Relaxed structures: Bi(0001) on Ta-ended Ta2AlC(0001) (211 MAX structure)

The metal film is strained to fit the substrate, and the learned potential PET-MAD placed it. DFT then relaxed the substrate's upper half and the film's two nearest planes, with the rest of the film rigid.

The strained film alone (42 Bi atoms), relaxed in r2SCAN+rVV10:
42
Lattice="-1.5344 7.9726 0 -15.3433 0 0 0 0 35.0465" pbc="T T F"
Bi -6.067 0.877 19.604
Bi -1.904 2.011 19.61
Bi -13.082 3.156 19.603
Bi -8.918 4.295 19.602
Bi -4.754 5.432 19.607
Bi -15.937 6.573 19.603
Bi -11.768 7.711 19.603
Bi -12.653 0.538 21.218
Bi -8.489 1.679 21.22
Bi -4.323 2.816 21.227
Bi -15.501 3.957 21.222
Bi -11.339 5.094 21.221
Bi -7.175 6.233 21.223
Bi -3.008 7.374 21.227
Bi -3.978 0.333 23.74
Bi -15.156 1.472 23.74
Bi -10.992 2.611 23.74
Bi -6.827 3.75 23.74
Bi -2.662 4.889 23.74
Bi -13.841 6.028 23.74
Bi -9.677 7.167 23.74
Bi -6.316 1.092 25.353
Bi -2.151 2.231 25.353
Bi -13.33 3.37 25.353
Bi -9.165 4.509 25.353
Bi -5.001 5.648 25.353
Bi -16.179 6.787 25.353
Bi -12.015 7.926 25.353
Bi -12.818 0.713 27.751
Bi -8.654 1.851 27.751
Bi -4.489 2.99 27.751
Bi -15.668 4.129 27.751
Bi -11.503 5.268 27.751
Bi -7.338 6.407 27.751
Bi -3.174 7.546 27.751
Bi -3.978 0.333 29.364
Bi -15.156 1.472 29.364
Bi -10.992 2.611 29.364
Bi -6.827 3.75 29.364
Bi -2.662 4.889 29.364
Bi -13.841 6.028 29.364
Bi -9.677 7.167 29.364

The substrate's slab alone (30 Al, 30 C and 60 Ta atoms), relaxed in r2SCAN+rVV10:
120
Lattice="-1.5344 7.9726 0 -15.3433 0 0 0 0 35.0465" pbc="T T F"
Al -15.346 1.773 5.5
Al -12.277 1.773 5.5
Al -9.209 1.773 5.5
Al -6.14 1.773 5.5
Al -3.071 1.773 5.5
Al -13.812 4.431 5.5
Al -10.743 4.431 5.5
Al -7.674 4.431 5.5
Al -4.606 4.431 5.5
Al -1.537 4.431 5.5
Al -15.346 7.088 5.5
Al -12.277 7.088 5.5
Al -9.209 7.088 5.5
Al -6.14 7.088 5.5
Al -3.071 7.088 5.5
Ta -13.815 0.889 7.719
Ta -10.746 0.889 7.719
Ta -7.677 0.889 7.719
Ta -4.609 0.889 7.719
Ta -1.54 0.889 7.719
Ta -15.349 3.547 7.719
Ta -12.28 3.547 7.719
Ta -9.212 3.547 7.719
Ta -6.143 3.547 7.719
Ta -3.074 3.547 7.719
Ta -13.815 6.204 7.719
Ta -10.746 6.204 7.719
Ta -7.677 6.204 7.719
Ta -4.609 6.204 7.719
Ta -1.54 6.204 7.719
C -12.278 0.002 8.976
C -9.209 0.002 8.976
C -6.14 0.002 8.976
C -3.072 0.002 8.976
C -0.003 0.002 8.976
C -13.812 2.659 8.976
C -10.743 2.659 8.976
C -7.675 2.659 8.976
C -4.606 2.659 8.976
C -1.537 2.659 8.976
C -15.346 5.317 8.976
C -12.278 5.317 8.976
C -9.209 5.317 8.976
C -6.14 5.317 8.976
C -3.072 5.317 8.976
Ta -15.343 1.772 10.237
Ta -12.275 1.772 10.237
Ta -9.206 1.772 10.237
Ta -6.137 1.772 10.237
Ta -3.069 1.772 10.237
Ta -13.809 4.429 10.237
Ta -10.74 4.429 10.237
Ta -7.672 4.429 10.237
Ta -4.603 4.429 10.237
Ta -1.534 4.429 10.237
Ta -15.343 7.087 10.237
Ta -12.275 7.087 10.237
Ta -9.206 7.087 10.237
Ta -6.137 7.087 10.237
Ta -3.069 7.087 10.237
Al -13.809 0.886 12.456
Al -10.74 0.886 12.456
Al -7.672 0.886 12.456
Al -4.603 0.886 12.456
Al -1.534 0.886 12.456
Al -15.343 3.543 12.456
Al -12.275 3.543 12.456
Al -9.206 3.543 12.456
Al -6.137 3.543 12.456
Al -3.069 3.543 12.456
Al -13.809 6.201 12.456
Al -10.74 6.201 12.456
Al -7.672 6.201 12.456
Al -4.603 6.201 12.456
Al -1.534 6.201 12.456
Ta -15.342 1.771 14.699
Ta -12.273 1.771 14.699
Ta -9.204 1.771 14.699
Ta -6.135 1.771 14.699
Ta -3.067 1.771 14.699
Ta -13.807 4.429 14.699
Ta -10.739 4.429 14.699
Ta -7.67 4.429 14.699
Ta -4.601 4.429 14.699
Ta -1.532 4.429 14.699
Ta -15.342 7.086 14.699
Ta -12.273 7.086 14.699
Ta -9.204 7.086 14.699
Ta -6.136 7.086 14.699
Ta -3.067 7.086 14.699
C -15.341 -0.001 15.964
C -12.273 -0.001 15.964
C -9.204 -0.001 15.964
C -6.135 -0.001 15.964
C -3.067 -0.001 15.964
C -13.807 2.657 15.964
C -10.738 2.657 15.964
C -7.67 2.657 15.964
C -4.601 2.657 15.964
C -1.532 2.657 15.964
C -15.341 5.314 15.964
C -12.273 5.314 15.964
C -9.204 5.314 15.964
C -6.135 5.314 15.964
C -3.067 5.314 15.964
Ta -13.806 0.885 17.164
Ta -10.738 0.885 17.164
Ta -7.669 0.885 17.164
Ta -4.6 0.885 17.164
Ta -1.532 0.885 17.164
Ta -15.341 3.542 17.164
Ta -12.272 3.542 17.164
Ta -9.203 3.542 17.164
Ta -6.135 3.542 17.164
Ta -3.066 3.542 17.164
Ta -13.806 6.2 17.164
Ta -10.738 6.2 17.164
Ta -7.669 6.2 17.164
Ta -4.6 6.2 17.164
Ta -1.532 6.2 17.164

The strained film alone (42 Bi atoms), relaxed in r2SCAN+rVV10:
42
Lattice="-1.5344 7.9726 0 -15.3433 0 0 0 0 35.0465" pbc="T T F"
Bi -5.979 0.546 19.195
Bi -1.814 1.685 19.195
Bi -12.993 2.824 19.195
Bi -8.828 3.963 19.195
Bi -4.664 5.102 19.195
Bi -15.843 6.241 19.195
Bi -11.678 7.38 19.195
Bi -12.563 0.209 20.814
Bi -8.398 1.348 20.814
Bi -4.233 2.487 20.814
Bi -15.412 3.625 20.814
Bi -11.248 4.764 20.814
Bi -7.083 5.903 20.814
Bi -2.918 7.042 20.814
Bi -3.933 0.048 23.37
Bi -15.112 1.187 23.37
Bi -10.947 2.326 23.37
Bi -6.783 3.465 23.37
Bi -2.618 4.604 23.37
Bi -13.797 5.743 23.37
Bi -9.632 6.882 23.37
Bi -6.271 0.807 24.983
Bi -2.107 1.946 24.983
Bi -13.285 3.085 24.983
Bi -9.121 4.224 24.983
Bi -4.956 5.363 24.983
Bi -16.135 6.502 24.983
Bi -11.97 7.641 24.983
Bi -12.774 0.428 27.381
Bi -8.609 1.567 27.381
Bi -4.445 2.706 27.381
Bi -15.623 3.845 27.381
Bi -11.459 4.984 27.381
Bi -7.294 6.123 27.381
Bi -3.13 7.261 27.381
Bi -3.933 0.048 28.994
Bi -15.112 1.187 28.994
Bi -10.947 2.326 28.994
Bi -6.783 3.465 28.994
Bi -2.618 4.604 28.994
Bi -13.797 5.743 28.994
Bi -9.632 6.882 28.994
